Relaxed structures: Fm-3m HoTe(100) on P3121 B2O3(01-11)

4 cells of HoTe(100) on 2 of B2O3(01-11), with [011] along [2-1-10]; the film is strained by +4.6% and +0.4% in the plane and −0.5% along its normal. The learned potential PET-MAD placed the film on the substrate, for up to three pairs of terminations. DFT then relaxed up to 6 Å on each side of the interface, with the rest of the substrate held and the rest of the film rigid, and the same atoms of each slab alone.

The interface (60 B, 16 Ho, 90 O and 16 Te atoms), relaxed in r2SCAN+rVV10:
182
Lattice="4.3238 0 0 0 18.0125 0 0 0 40.96" pbc="T T F"
O 2.57 7.675 6.524
O 0.408 16.682 6.524
O 0.463 1.024 6.813
O 2.625 10.03 6.813
B 1.991 8.814 6.971
B 4.153 17.82 6.971
O 4.031 5.937 7.052
O 1.869 14.944 7.052
O 1.55 4.587 7.359
B 0.189 4.744 7.438
O 3.712 13.593 7.359
B 2.351 13.751 7.438
B 3.13 6.853 7.472
B 0.968 15.86 7.472
B 2.34 3.559 7.773
O 3.711 3.671 7.76
O 0.888 8.745 7.806
B 0.178 12.565 7.773
O 1.549 12.678 7.76
O 3.05 17.751 7.806
B 0.723 1.622 8.025
B 2.885 10.628 8.025
O 1.827 2.389 8.232
O 3.988 11.395 8.232
O 2.824 7.083 8.805
O 0.662 16.089 8.805
B 3.348 0.27 9.026
B 1.186 9.276 9.026
O 0.051 1.181 9.152
O 2.213 10.187 9.152
O 0.146 5.863 9.953
B 3.411 6.724 9.987
O 2.308 14.869 9.953
B 1.249 15.73 9.987
O 0.484 8.847 10.111
O 2.646 17.853 10.111
O 1.846 4.427 10.572
O 4.008 13.433 10.572
O 3.703 3.112 11.014
B 0.813 5.228 10.962
O 1.541 12.118 11.014
B 2.975 14.235 10.962
B 2.342 3.252 11.055
B 0.18 12.258 11.055
O 2.838 7.156 11.163
O 0.677 16.162 11.163
B 0.172 2.049 11.349
B 2.334 11.055 11.349
B 2.959 0.071 11.42
O 1.535 2.202 11.403
B 0.797 9.078 11.42
O 3.697 11.209 11.403
O 4 0.864 11.814
O 1.838 9.87 11.814
O 0.524 5.508 12.272
O 2.686 14.514 12.272
B 3.355 7.589 12.363
O 0.103 8.443 12.42
B 1.193 16.595 12.363
O 2.265 17.449 12.42
O 2.265 4.308 13.364
B 1.193 5.161 13.42
O 0.103 13.314 13.364
B 3.355 14.168 13.42
O 2.686 7.243 13.511
O 0.524 16.249 13.511
O 4 2.881 13.969
O 1.838 11.887 13.969
O 1.535 1.542 14.381
B 0.172 1.696 14.434
B 2.959 3.673 14.363
O 3.697 10.548 14.381
B 2.334 10.702 14.434
B 0.797 12.679 14.363
O 0.647 5.597 14.594
O 2.809 14.603 14.594
B 2.334 0.492 14.754
O 3.697 0.645 14.808
B 2.959 7.521 14.826
B 0.172 9.498 14.754
O 1.535 9.652 14.808
B 0.797 16.527 14.826
O 4 8.313 15.22
O 1.838 17.319 15.22
O 2.686 3.951 15.678
O 0.524 12.957 15.678
B 1.193 6.032 15.769
O 2.265 6.886 15.825
B 3.355 15.039 15.769
O 0.103 15.892 15.825
O 0.103 2.751 16.769
B 3.355 3.604 16.826
O 2.265 11.757 16.769
B 1.193 12.611 16.826
O 0.524 5.686 16.917
O 2.686 14.692 16.917
O 1.838 1.324 17.375
O 4 10.33 17.375
B 2.337 0.136 17.829
B 0.801 2.115 17.767
O 1.543 9.004 17.82
B 2.946 11.116 17.773
O 3.702 17.999 17.771
B 0.176 9.152 17.856
O 2.817 4.026 18.006
O 0.651 13.045 17.998
B 0.176 16.944 18.123
B 0.787 5.971 18.233
B 2.334 7.939 18.159
O 3.696 8.099 18.211
B 2.976 14.955 18.228
O 1.538 17.092 18.18
O 1.829 6.763 18.627
O 4.002 15.77 18.614
O 0.548 2.375 19.09
O 2.636 11.41 19.079
B 3.357 4.475 19.178
O 0.09 5.344 19.235
B 1.241 13.42 19.177
O 2.304 14.287 19.219
O 2.274 1.059 20.12
B 1.225 1.935 20.2
O 0.031 10.199 20.166
B 3.294 11.072 20.237
O 2.69 4.123 20.32
O 0.617 13.034 20.331
O 4.099 17.761 20.873
O 1.598 16.373 21.123
B 0.228 16.497 21.143
B 2.917 0.448 21.192
O 3.58 7.61 21.222
O 1.735 8.983 21.169
B 2.212 7.737 21.331
B 0.625 9.752 21.32
O 0.69 2.277 21.421
O 2.876 11.555 21.438
B 0.043 6.543 21.545
O 1.409 6.654 21.542
B 2.394 15.319 21.514
O 3.759 15.455 21.502
B 2.816 4.553 21.619
B 0.923 13.305 21.639
O 3.827 5.391 22.032
O 1.886 14.176 22.032
O 2.639 0.641 22.483
B 0.9 3.116 22.533
O 1.9 4.103 22.536
O 0.238 10.226 22.544
B 3.786 11.467 22.535
O 0.27 12.673 22.669
Ho 0.541 0.869 23.415
Ho 0.664 4.424 24.566
Te 2.604 11.435 24.644
Te 2.699 6.99 24.812
Ho 0.531 13.587 24.95
Te 2.722 15.88 24.882
Ho 0.506 9.356 25.093
Te 2.814 2.326 25.165
Ho 2.834 11.317 27.664
Ho 2.8 6.992 27.85
Te 0.643 4.704 27.879
Ho 2.802 15.964 27.89
Te 0.645 0.142 28.034
Te 0.638 13.627 28.026
Ho 2.833 2.385 28.059
Te 0.647 9.166 28.101
Te 2.785 2.384 30.895
Te 2.785 6.887 30.895
Te 2.785 11.391 30.895
Te 2.785 15.894 30.895
Ho 0.621 0.131 31.214
Ho 0.621 4.634 31.214
Ho 0.621 9.138 31.214
Ho 0.621 13.641 31.214
Ho 2.781 2.377 33.805
Ho 2.781 6.881 33.805
Ho 2.781 11.384 33.805
Ho 2.781 15.887 33.805
Te 0.621 0.124 34.337
Te 0.621 4.628 34.337
Te 0.621 9.131 34.337
Te 0.621 13.634 34.337

The strained slab of Fm-3m HoTe(100) alone (16 Ho and 16 Te atoms), relaxed in r2SCAN+rVV10:
32
Lattice="4.3238 0 0 0 18.0125 0 0 0 23.04" pbc="T T F"
Te 2.957 2.404 6.671
Te 2.958 6.904 6.665
Te 2.958 11.407 6.671
Te 2.957 15.913 6.676
Ho 0.795 0.156 7.311
Ho 0.795 4.657 7.31
Ho 0.795 9.153 7.309
Ho 0.794 13.659 7.311
Ho 2.956 6.904 9.745
Ho 2.955 2.401 9.751
Ho 2.956 11.404 9.75
Ho 2.955 15.906 9.755
Te 0.793 0.149 10.239
Te 0.793 4.654 10.239
Te 0.794 9.155 10.239
Te 0.793 13.656 10.24
Te 2.949 2.413 12.97
Te 2.949 6.916 12.97
Te 2.949 11.419 12.97
Te 2.949 15.922 12.97
Ho 0.785 0.159 13.289
Ho 0.785 4.663 13.289
Ho 0.785 9.166 13.289
Ho 0.785 13.669 13.289
Ho 2.944 2.406 15.879
Ho 2.944 6.909 15.879
Ho 2.944 11.412 15.879
Ho 2.944 15.915 15.879
Te 0.784 0.153 16.411
Te 0.784 4.656 16.411
Te 0.784 9.159 16.411
Te 0.784 13.662 16.411
